Relaxed structures from a DFT study of the reaction H2* → 2 H* on Ru(10-15) precovered with 2.4 (Cp) per nm²

They can include metastable forms and reference structures, such as a clean host or a free molecule. Learned potentials proposed many of the starting structures, and made any amorphous part.

A slab (C20H20Ru100), relaxed in rev-vdW-DF2 with the first 50 atoms held:
140
Lattice="14.2115 0 0 -6.4626 11.9131 0 0 0 22.5" pbc="T T F"
Ru 7.378 0.919 6
Ru 6.086 3.301 6
Ru 4.793 5.684 6
Ru 3.501 8.067 6
Ru 2.208 10.449 6
Ru 0.273 0.148 6.134
Ru -1.02 2.53 6.134
Ru -2.312 4.913 6.134
Ru -3.605 7.296 6.134
Ru -4.897 9.678 6.134
Ru 4.793 1.058 6.804
Ru 3.501 3.441 6.804
Ru 2.208 5.824 6.804
Ru 0.916 8.206 6.804
Ru -0.377 10.589 6.804
Ru 11.899 0.287 6.937
Ru 10.607 2.67 6.937
Ru 9.314 5.053 6.937
Ru 8.022 7.435 6.937
Ru 6.729 9.818 6.937
Ru 2.208 1.198 7.607
Ru 0.916 3.581 7.607
Ru -0.377 5.963 7.607
Ru -1.669 8.346 7.607
Ru -2.962 10.729 7.607
Ru 9.314 0.427 7.741
Ru 8.022 2.81 7.741
Ru 6.729 5.192 7.741
Ru 5.437 7.575 7.741
Ru 4.144 9.957 7.741
Ru -0.377 1.338 8.411
Ru -1.669 3.72 8.411
Ru -2.962 6.103 8.411
Ru -4.254 8.485 8.411
Ru -5.547 10.868 8.411
Ru 6.729 0.567 8.544
Ru 5.437 2.949 8.544
Ru 4.144 5.332 8.544
Ru 2.852 7.714 8.544
Ru 1.559 10.097 8.544
Ru 11.25 1.477 9.214
Ru 9.957 3.86 9.214
Ru 8.665 6.242 9.214
Ru 7.372 8.625 9.214
Ru 6.08 11.008 9.214
Ru 4.144 0.706 9.348
Ru 2.852 3.089 9.348
Ru 1.559 5.471 9.348
Ru 0.267 7.854 9.348
Ru -1.026 10.237 9.348
Ru 8.673 1.619 10.004
Ru 7.378 4.004 10.004
Ru 6.084 6.385 10.019
Ru 4.792 8.767 10.007
Ru 3.498 11.152 10.016
Ru 1.571 0.853 10.117
Ru 0.276 3.234 10.126
Ru -1.011 5.62 10.134
Ru -2.313 7.996 10.115
Ru -3.595 10.378 10.13
Ru 6.08 1.759 10.785
Ru 4.792 4.146 10.781
Ru 3.495 6.529 10.765
Ru 2.199 8.908 10.791
Ru 0.911 11.294 10.774
Ru 13.187 0.984 10.918
Ru 11.878 3.367 10.94
Ru 10.597 5.751 10.935
Ru 9.299 8.117 10.942
Ru 8.002 10.504 10.921
Ru 2.176 4.252 11.629
Ru 0.889 6.65 11.644
Ru -0.43 9.019 11.615
Ru -1.697 11.415 11.638
Ru 10.589 1.117 11.709
Ru 3.48 1.887 11.652
Ru 9.293 3.491 11.712
Ru 7.997 5.881 11.702
Ru 6.713 8.271 11.723
Ru 5.408 10.641 11.718
Ru -0.431 4.422 12.326
Ru -1.682 6.802 12.319
Ru -3.018 9.173 12.331
Ru -4.282 11.509 12.321
Ru 7.973 1.28 12.45
Ru 0.891 2.021 12.386
Ru 4.115 8.397 12.446
Ru 6.709 3.596 12.453
Ru 5.401 6.015 12.525
Ru 2.841 10.802 12.554
Ru 12.592 2.177 13.122
Ru 11.301 4.619 13.147
Ru 8.7 9.34 13.076
Ru 7.409 11.711 13.111
Ru 5.473 1.415 13.209
Ru 2.823 6.123 13.231
Ru 10.014 6.972 13.152
Ru 1.554 8.566 13.247
Ru 0.253 10.954 13.234
Ru 4.205 3.762 13.282
C 0.859 1.951 14.631
C 5.859 5.844 14.693
C 3.321 10.37 14.734
C 2.613 11.61 14.729
H 9.556 0.674 14.808
H 6.898 6.154 14.794
C 4.762 6.767 14.824
H 4.403 10.298 14.847
C 0.731 0.508 14.928
H 1.782 2.483 14.881
H 4.902 7.846 14.918
C -0.463 2.54 14.953
C 5.355 4.511 15.074
H 8.543 4.673 15.118
C 9.487 5.214 15.139
C 2.38 9.291 15.099
C 1.212 11.359 15.105
C 10.775 4.579 15.237
C -2.452 5.63 15.158
C 3.573 6.049 15.246
C -3.166 6.916 15.166
H -4.875 11.798 15.19
C 13.582 0.22 15.278
C 12.84 1.476 15.276
H -0.57 3.571 15.291
C 9.634 6.637 15.258
C 1.074 9.92 15.262
C 3.958 4.642 15.363
H -1.404 5.543 15.441
H -2.693 7.858 15.438
H 5.997 3.72 15.461
H 10.926 3.564 15.6
H 8.857 7.321 15.599
H 7.089 0.171 15.675
H 2.695 8.458 15.729
H 11.878 1.588 15.777
H 0.247 9.451 15.795
H 6.775 11.228 15.781
H 3.365 3.911 15.916
H 2.78 6.487 15.856
